Relaxed structures from a DFT study of the reaction MoCl* → Mo* + Cl* on Mo(110) precovered with 6.2 I per nm²

They can include metastable forms and reference structures, such as a clean host or a free molecule. Learned potentials proposed many of the starting structures, and made any amorphous part.

A slab (I7Mo64), relaxed in rev-vdW-DF2 with the first 32 atoms held:
71
Lattice="10.9074 0 0 -3.6358 10.2836 0 0 0 22.5" pbc="T T F"
Mo 0 0 6
Mo 2.727 0 6
Mo 5.454 0 6
Mo 8.181 0 6
Mo -0.909 2.571 6
Mo 1.818 2.571 6
Mo 4.545 2.571 6
Mo 7.272 2.571 6
Mo -1.818 5.142 6
Mo 0.909 5.142 6
Mo 3.636 5.142 6
Mo 6.363 5.142 6
Mo -2.727 7.713 6
Mo 0 7.713 6
Mo 2.727 7.713 6
Mo 5.454 7.713 6
Mo 0.909 1.285 8.226
Mo 3.636 1.285 8.226
Mo 6.363 1.285 8.226
Mo 9.089 1.285 8.226
Mo 0 3.856 8.226
Mo 2.727 3.856 8.226
Mo 5.454 3.856 8.226
Mo 8.181 3.856 8.226
Mo -0.909 6.427 8.226
Mo 1.818 6.427 8.226
Mo 4.545 6.427 8.226
Mo 7.272 6.427 8.226
Mo -1.818 8.998 8.226
Mo 0.909 8.998 8.226
Mo 3.636 8.998 8.226
Mo 6.363 8.998 8.226
Mo -0.895 2.588 10.425
Mo 1.82 2.566 10.446
Mo 6.36 5.147 10.446
Mo 9.075 5.125 10.425
Mo 5.457 0.029 10.452
Mo 8.185 0.003 10.451
Mo 4.548 2.562 10.49
Mo 7.26 2.563 10.464
Mo 0.921 5.15 10.464
Mo 3.633 5.151 10.49
Mo -0.004 7.71 10.451
Mo 2.723 7.684 10.452
Mo 5.464 7.717 10.479
Mo 8.174 7.72 10.456
Mo -3.629 10.277 10.457
Mo -0.919 10.28 10.479
Mo 9.114 1.26 12.547
Mo -0.933 6.453 12.547
Mo 0.851 1.341 12.6
Mo 0.021 3.811 12.629
Mo 5.514 3.81 12.611
Mo 2.668 3.903 12.61
Mo 8.16 3.903 12.63
Mo 7.331 6.372 12.6
Mo 0.935 9.005 12.566
Mo 3.61 8.992 12.566
Mo 3.659 1.29 12.703
Mo 6.384 1.253 12.721
Mo 4.523 6.422 12.702
Mo 1.797 6.46 12.721
Mo -1.811 9.038 12.677
Mo 6.356 8.959 12.677
I 8.095 0.063 14.885
I 0.086 7.65 14.884
I 1.705 0.519 15.049
I 5.158 2.339 15.017
I 3.023 5.374 15.016
I 6.476 7.194 15.048
I -1.363 3.856 15.088
